Relaxed surfaces of RuTaSr2O6 (P4/mmm)

Miller indices refer to the conventional cell with roughly a = 4.0 Å, c = 8.0 Å. A slab's termination, or an adsorbate's site, needn't be the most stable one. Unless it was free, the lattice is the bulk crystal's, which may come from another functional.

A (111) slab (48 O, 8 Ru, 16 Sr and 8 Ta atoms, net moment 8 μB), relaxed in r2SCAN with the first 30 atoms held:
80
Lattice="8.9131 0 0 -3.5855 10.7227 0 0 0 26.0554" pbc="T T F"
O 0.032 2.991 11.047
O -1.76 8.353 11.047
O 7.12 0.891 11.696
Ta 1.767 3.571 11.696
O 6.224 3.571 11.696
O 5.328 6.252 11.696
Ta -0.025 8.933 11.696
O 4.431 8.933 11.696
O 3.502 4.152 12.345
O 1.71 9.513 12.345
Sr 4.642 1.552 12.436
Sr 2.849 6.914 12.436
O 1.767 2.081 13.028
O 0.871 4.762 13.028
Ru 5.328 4.762 13.028
O -0.025 7.443 13.028
O -0.922 10.123 13.028
Ru 3.535 10.123 13.028
Sr 7.806 2.61 13.62
Sr 6.013 7.971 13.62
O 0.032 0.011 13.711
O -1.76 5.372 13.711
Ta 1.767 0.591 14.36
O 6.224 0.591 14.36
O 5.328 3.272 14.36
Ta -0.025 5.952 14.36
O 4.431 5.952 14.36
O 3.535 8.633 14.36
O 3.502 1.171 15.009
O 1.71 6.532 15.009
O 2.6 0.138 7.741
O 0.889 5.836 7.827
O 3.132 2.937 8.197
O 1.625 8.479 8.286
Ru 0.727 0.191 8.35
Sr 0.598 3.562 8.38
Sr -0.943 8.417 8.413
O 5.362 9.216 8.901
O 8.129 1.232 8.966
Ta 3.419 1.355 9.06
Ta 1.831 6.822 9.058
O 7.218 3.901 9.154
O 6.426 6.624 9.163
O 5.266 1.634 9.536
Sr 4.857 4.589 9.521
O 3.654 6.903 9.556
Sr 2.92 10.051 9.657
O 0.081 10.2 10.242
Ru 7.166 2.37 10.288
O 1.822 4.879 10.268
Ru 5.401 7.763 10.291
O 0.752 7.393 10.552
O 2.656 2.031 10.692
Sr -1.128 5.57 11.017
Sr 0.739 0.272 11.246
Sr 2.782 3.932 14.813
Sr 1.086 9.303 15.042
O 0.166 4.187 15.37
O -1.51 9.613 15.5
O 0.95 1.573 15.8
Ru 5.263 1.791 15.776
O -0.883 6.919 15.81
Ru 3.493 7.068 15.767
Sr 6.016 4.951 16.4
O 7.258 2.313 16.538
O 5.387 7.458 16.493
Sr 3.896 10.384 16.528
O 5.114 0.248 16.918
O 2.547 8.273 16.887
Ta 0.003 3.164 16.999
Ta -2.05 8.538 16.997
O 3.41 5.585 17.065
O 4.438 2.958 17.172
Sr 2.823 0.721 17.648
Ru 2.843 3.865 17.719
Sr 0.903 6.648 17.684
O -2.9 9.961 17.773
O -0.696 4.624 17.861
O -0.667 8.349 18.194
O 1.387 2.688 18.326

A (111) slab (24 O, 4 Ru, 8 Sr and 4 Ta atoms, net moment 4.1 μB), relaxed in r2SCAN with the first 15 atoms held:
40
Lattice="5.6531 0 0 2.8266 8.453 0 0 0 25.4636" pbc="T T F"
Sr 5.653 0.723 10.956
O 2.827 0.979 11.047
Ta 2.827 2.809 11.696
O 4.24 7.035 11.696
O 7.066 7.035 11.696
O 2.827 4.638 12.345
Sr 5.653 4.895 12.436
O 1.413 2.336 13.028
O 4.24 2.336 13.028
Ru 2.827 6.563 13.028
Sr 5.653 8.231 13.62
O 5.653 0.034 13.711
Ta 5.653 1.864 14.36
O 4.24 6.09 14.36
O 7.066 6.09 14.36
O 1.492 4.295 7.92
O 4.161 4.295 7.92
O 5.653 1.985 8.07
Ru 5.653 0.138 8.219
Sr 2.827 2.323 8.213
O 4.334 7.751 8.843
O 6.973 7.751 8.843
Ta 5.653 3.939 8.911
Sr 2.827 5.632 9.601
O 5.653 5.519 9.961
Ru 5.653 7.49 10.305
O 1.399 3.149 10.401
O 4.254 3.149 10.401
O 5.653 3.677 14.961
Sr 2.827 3.959 14.956
Ru 5.653 5.521 15.743
O 1.375 1.489 15.885
O 4.279 1.489 15.885
Sr 2.827 6.765 16.443
O 5.653 7.44 16.644
Ta 2.827 0.821 16.893
O 4.201 4.874 16.927
O 7.105 4.874 16.927
Sr 5.653 3.236 17.65
O 2.827 1.503 18.547

A (100) slab (18 O, 3 Ru, 6 Sr and 3 Ta atoms, net moment 5 μB), relaxed in r2SCAN with the first 10 atoms held:
30
Lattice="3.9974 0 0 0 7.9664 0 0 0 25.3934" pbc="T T F"
Ru 0 0 11.697
O 1.999 0 11.697
O 0 2.042 11.697
Ta 0 3.983 11.697
O 1.999 3.983 11.697
O 0 5.924 11.697
O 0 0 13.696
Sr 1.999 1.77 13.696
O 0 3.983 13.696
Sr 1.999 6.197 13.696
Ru 0 0 7.524
O 0 2.078 7.615
O 0 5.888 7.615
O 1.999 0 7.661
Ta 0 3.983 7.813
O 1.999 3.983 7.794
Sr 1.999 1.724 9.514
Sr 1.999 6.242 9.514
O 0 0 9.741
O 0 3.983 9.691
Ru 0 0 15.732
O 1.999 0 15.699
O 0 2.037 15.717
O 1.999 3.983 15.691
O 0 5.93 15.717
Ta 0 3.983 15.791
Sr 1.999 1.771 17.472
Sr 1.999 6.195 17.472
O 0 3.983 17.692
O 0 0 17.815

A (001) slab (24 O, 4 Ru, 8 Sr and 4 Ta atoms, net moment 8.1 μB), relaxed in r2SCAN with the first 18 atoms held:
40
Lattice="3.9974 0 0 0 7.9947 0 0 0 31.3328" pbc="T T F"
Ta 0 0 13.453
O 1.999 0 13.453
O 0 1.999 13.453
Ta 0 3.997 13.453
O 1.999 3.997 13.453
O 0 5.996 13.453
O 0 0 15.394
O 0 3.997 15.394
Sr 1.999 1.999 15.666
Sr 1.999 5.996 15.666
Ru 0 0 17.436
O 1.999 0 17.436
O 0 1.999 17.436
Ru 0 3.997 17.436
O 1.999 3.997 17.436
O 0 5.996 17.436
Sr 1.999 1.999 19.206
Sr 1.999 5.996 19.206
Sr 1.999 1.999 7.805
O 0 1.999 9.239
Ru 0 4.069 9.211
Ru 0 7.923 9.211
O 1.999 0.057 9.306
O 1.999 3.94 9.306
O 0 5.996 9.435
Sr 1.999 5.996 11.016
Sr 1.999 1.999 11.244
O 0 0.086 11.528
O 0 3.911 11.528
O 0 0.131 19.375
O 0 3.866 19.375
O 0 5.996 21.005
O 1.999 4.087 21.274
O 1.999 7.905 21.274
Ta 0 0.018 21.447
O 0 1.999 21.399
Ta 0 3.979 21.447
O 0 4.449 23.227
O 0 7.543 23.227
Sr 1.999 5.996 23.265

A (101) slab (18 O, 3 Ru, 6 Sr and 3 Ta atoms, net moment 5 μB), relaxed in r2SCAN with the first 13 atoms held:
30
Lattice="3.9974 0 0 0 8.9131 0 0 0 26.1184" pbc="T T F"
O 0 2.664 11.273
Ru 0 7.12 11.273
O 1.999 7.12 11.273
O 0 0.032 12.189
Sr 1.999 4.642 12.265
Ta 0 1.767 13.059
O 1.999 1.767 13.059
O 0 6.224 13.059
O 0 3.502 13.93
Sr 1.999 7.806 13.853
O 0 0.871 14.846
Ru 0 5.328 14.846
O 1.999 5.328 14.846
O 0 2.821 7.754
O 1.999 0.577 8.145
Ru 0 0.872 8.228
Sr 1.999 6.822 8.821
O 0 8.152 9.415
Ta 0 3.488 9.484
O 1.999 3.501 9.712
O 0 5.393 9.797
Sr 1.999 0.759 10.617
O 0 7.161 15.5
Sr 1.999 2.681 16.167
O 1.999 8.809 16.478
O 0 4.571 16.573
Ta 0 8.885 16.775
Sr 1.999 6.317 17.33
O 0 1.701 17.414
O 0 7.614 18.132

A (201) slab (36 O, 6 Ru, 12 Sr and 6 Ta atoms, net moment 10 μB), relaxed in r2SCAN with the first 22 atoms held:
60
Lattice="3.9974 0 0 0 16.4266 0 0 0 28.0009" pbc="T T F"
O 0 12.5 12.05
Sr 1.999 4.551 12.116
O 0 6.268 12.547
Ru 0 14.481 12.547
O 1.999 14.481 12.547
O 0 0.035 13.043
Sr 1.999 7.984 12.977
Ta 0 1.918 13.516
O 1.999 1.918 13.516
O 0 10.131 13.516
O 0 3.801 13.988
Sr 1.999 12.278 14.054
Ru 0 5.781 14.485
O 1.999 5.781 14.485
O 0 13.995 14.485
Sr 1.999 15.711 14.916
O 0 7.762 14.982
O 0 1.432 15.454
Ta 0 9.645 15.454
O 1.999 9.645 15.454
O 0 11.528 15.927
Sr 1.999 3.578 15.993
O 0 3.738 7.89
Sr 1.999 5.225 8.445
O 0 7.325 8.695
O 0 1.019 9.344
Sr 1.999 8.87 9.281
Ta 0 2.852 9.529
O 0 11.101 9.652
O 1.999 2.989 9.813
O 0 4.828 10.282
Sr 1.999 13.173 10.373
Ru 0 6.75 10.617
O 0 14.766 10.62
O 1.999 6.803 10.654
Sr 1.999 0.406 10.823
O 0 8.735 11.113
Ta 0 10.63 11.483
O 1.999 10.623 11.594
O 0 2.435 11.657
O 0 5.302 16.396
Ru 0 13.641 16.537
O 1.999 13.706 16.544
Sr 1.999 6.947 17.039
O 1.999 0.768 17.156
O 0 9.272 17.385
Ta 0 1.05 17.471
Sr 1.999 11.268 17.631
O 0 2.798 17.984
O 1.999 4.821 18.416
O 0 13.16 18.549
Ru 0 4.826 18.579
O 0 16.238 18.855
O 0 6.874 19.018
O 1.999 8.831 19.027
Sr 1.999 14.684 18.973
Ta 0 8.745 19.264
Ru 0 11.71 19.976
O 1.999 11.976 19.968
O 0 9.907 20.751

A (001) slab (36 O, 6 Ru, 12 Sr and 6 Ta atoms, net moment 10.1 μB), relaxed in r2SCAN with the first 27 atoms held:
60
Lattice="3.9974 0 0 0 11.9921 0 0 0 31.605" pbc="T T F"
Ta 0 0 13.725
O 1.999 0 13.725
O 0 1.999 13.725
Ta 0 3.997 13.725
O 1.999 3.997 13.725
O 0 5.996 13.725
Ta 0 7.995 13.725
O 1.999 7.995 13.725
O 0 9.993 13.725
O 0 0 15.666
O 0 3.997 15.666
O 0 7.995 15.666
Sr 1.999 1.999 15.939
Sr 1.999 5.996 15.939
Sr 1.999 9.993 15.939
Ru 0 0 17.708
O 1.999 0 17.708
O 0 1.999 17.708
Ru 0 3.997 17.708
O 1.999 3.997 17.708
O 0 5.996 17.708
Ru 0 7.995 17.708
O 1.999 7.995 17.708
O 0 9.993 17.708
Sr 1.999 1.999 19.478
Sr 1.999 5.996 19.478
Sr 1.999 9.993 19.478
O 0 0 7.673
Sr 1.999 1.772 8.087
Sr 1.999 10.22 8.087
O 1.999 3.906 9.536
Ru 0 4.044 9.485
Ru 0 7.948 9.485
O 1.999 8.086 9.536
O 0 5.996 9.624
Ru 0 0 9.713
O 0 2.009 9.698
O 0 9.984 9.698
O 1.999 0 9.809
Sr 1.999 5.996 11.214
Sr 1.999 2.08 11.525
Sr 1.999 9.912 11.525
O 0 0 11.798
O 0 3.948 11.797
O 0 8.044 11.797
O 0 3.8 19.702
O 0 8.192 19.702
O 0 0 19.752
O 0 5.996 21.295
Ta 0 0 21.577
O 1.999 4.052 21.591
O 1.999 7.94 21.591
O 1.999 0 21.701
Ta 0 3.975 21.732
Ta 0 8.017 21.732
O 0 1.939 21.787
O 0 10.053 21.787
O 0 4.455 23.518
O 0 7.537 23.518
Sr 1.999 5.996 23.556
